Relaxed structures: Rb2SiH6

Biaxial strain was applied to Rb2SiH6 in the (111) plane. Positive strain is tensile. Indices refer to the conventional cell of the ordered crystal (Fm-3m). The atoms and the rest of the lattice relaxed, so that the only stress is the imposed one.

Rb2SiH6 (Fm-3m), relaxed in PBEsol (GPAW):
{"group": "Fm-3m", "cell": {"a": 7.957}, "sites": [["H", "24e", 0, 0, 0.2036], ["Rb", "8c", 0.25, 0.25, 0.25], ["Si", "4a", 0, 0, 0]]}

Rb2SiH6 (Fm-3m), relaxed in r2SCAN0 (VASP):
{"group": "Fm-3m", "cell": {"a": 8.079}, "sites": [["H", "24e", 0, 0, 0.1978], ["Rb", "8c", 0.25, 0.25, 0.25], ["Si", "4a", 0, 0, 0]]}

Rb2SiH6 (Fm-3m), -1% biaxial strain in the (111) plane, relaxed in HSE06 (VASP):
{"group": "R-3m", "cell": {"a": 5.704, "c": 14.213}, "sites": [["H", "18h", 0.0681, 0.5341, 0.7318], ["Rb", "6c", 0, 0, 0.2489], ["Si", "3a", 0, 0, 0]]}

Rb2SiH6 (Fm-3m), -1% biaxial strain in the (111) plane, relaxed in PBEsol (GPAW):
{"group": "R-3m", "cell": {"a": 5.57, "c": 13.879}, "sites": [["H", "18h", 0.0592, 0.5296, 0.734], ["Rb", "6c", 0, 0, 0.2487], ["Si", "3a", 0, 0, 0]]}

Rb2SiH6 (Fm-3m), -1% biaxial strain in the (111) plane, relaxed in r2SCAN (VASP):
{"group": "R-3m", "cell": {"a": 5.673, "c": 14.136}, "sites": [["H", "18h", 0.0668, 0.5334, 0.7321], ["Rb", "6c", 0, 0, 0.2487], ["Si", "3a", 0, 0, 0]]}

Rb2SiH6 (Fm-3m), -1% biaxial strain in the (111) plane, relaxed in r2SCAN0 (VASP):
{"group": "R-3m", "cell": {"a": 5.655, "c": 14.092}, "sites": [["H", "18h", 0.0671, 0.5336, 0.7321], ["Rb", "6c", 0, 0, 0.2487], ["Si", "3a", 0, 0, 0]]}

Rb2SiH6 (Fm-3m), -2% biaxial strain in the (111) plane, relaxed in HSE06 (VASP):
{"group": "R-3m", "cell": {"a": 5.646, "c": 14.312}, "sites": [["H", "18h", 0.0656, 0.5328, 0.7313], ["Rb", "6c", 0, 0, 0.2478], ["Si", "3a", 0, 0, 0]]}

Rb2SiH6 (Fm-3m), -2% biaxial strain in the (111) plane, relaxed in PBEsol (GPAW):
{"group": "R-3m", "cell": {"a": 5.514, "c": 13.979}, "sites": [["H", "18h", 0.0565, 0.5282, 0.7334], ["Rb", "6c", 0, 0, 0.2474], ["Si", "3a", 0, 0, 0]]}

Rb2SiH6 (Fm-3m), -2% biaxial strain in the (111) plane, relaxed in r2SCAN (VASP):
{"group": "R-3m", "cell": {"a": 5.616, "c": 14.234}, "sites": [["H", "18h", 0.0643, 0.5321, 0.7316], ["Rb", "6c", 0, 0, 0.2474], ["Si", "3a", 0, 0, 0]]}

Rb2SiH6 (Fm-3m), -2% biaxial strain in the (111) plane, relaxed in r2SCAN0 (VASP):
{"group": "R-3m", "cell": {"a": 5.598, "c": 14.189}, "sites": [["H", "18h", 0.0645, 0.5323, 0.7316], ["Rb", "6c", 0, 0, 0.2475], ["Si", "3a", 0, 0, 0]]}

Rb2SiH6 (Fm-3m), -3% biaxial strain in the (111) plane, relaxed in HSE06 (VASP):
{"group": "R-3m", "cell": {"a": 5.589, "c": 14.415}, "sites": [["H", "18h", 0.063, 0.5315, 0.7308], ["Rb", "6c", 0, 0, 0.2467], ["Si", "3a", 0, 0, 0]]}

Rb2SiH6 (Fm-3m), -3% biaxial strain in the (111) plane, relaxed in PBEsol (GPAW):
{"group": "R-3m", "cell": {"a": 5.458, "c": 14.08}, "sites": [["H", "18h", 0.0537, 0.5269, 0.7329], ["Rb", "6c", 0, 0, 0.246], ["Si", "3a", 0, 0, 0]]}

Rb2SiH6 (Fm-3m), -3% biaxial strain in the (111) plane, relaxed in r2SCAN (VASP):
{"group": "R-3m", "cell": {"a": 5.559, "c": 14.335}, "sites": [["H", "18h", 0.0616, 0.5308, 0.7311], ["Rb", "6c", 0, 0, 0.2461], ["Si", "3a", 0, 0, 0]]}

Rb2SiH6 (Fm-3m), -3% biaxial strain in the (111) plane, relaxed in r2SCAN0 (VASP):
{"group": "R-3m", "cell": {"a": 5.541, "c": 14.291}, "sites": [["H", "18h", 0.0619, 0.531, 0.731], ["Rb", "6c", 0, 0, 0.2462], ["Si", "3a", 0, 0, 0]]}

Rb2SiH6 (Fm-3m), -3% biaxial strain in the (111) plane, other dimensions held, relaxed in HSE06 (VASP):
{"group": "R-3m", "cell": {"a": 5.589, "c": 14.113}, "sites": [["H", "18h", 0.0632, 0.5316, 0.7321], ["Rb", "6c", 0, 0, 0.2478], ["Si", "3a", 0, 0, 0]]}

Rb2SiH6 (Fm-3m), -3% biaxial strain in the (111) plane, other dimensions held, relaxed in PBEsol (GPAW):
{"group": "R-3m", "cell": {"a": 5.458, "c": 13.782}, "sites": [["H", "18h", 0.0541, 0.527, 0.7343], ["Rb", "6c", 0, 0, 0.2475], ["Si", "3a", 0, 0, 0]]}

Rb2SiH6 (Fm-3m), -3% biaxial strain in the (111) plane, other dimensions held, relaxed in r2SCAN (VASP):
{"group": "R-3m", "cell": {"a": 5.559, "c": 14.037}, "sites": [["H", "18h", 0.0619, 0.5309, 0.7324], ["Rb", "6c", 0, 0, 0.2475], ["Si", "3a", 0, 0, 0]]}

Rb2SiH6 (Fm-3m), -3% biaxial strain in the (111) plane, other dimensions held, relaxed in r2SCAN0 (VASP):
{"group": "R-3m", "cell": {"a": 5.541, "c": 13.993}, "sites": [["H", "18h", 0.0622, 0.5311, 0.7323], ["Rb", "6c", 0, 0, 0.2475], ["Si", "3a", 0, 0, 0]]}
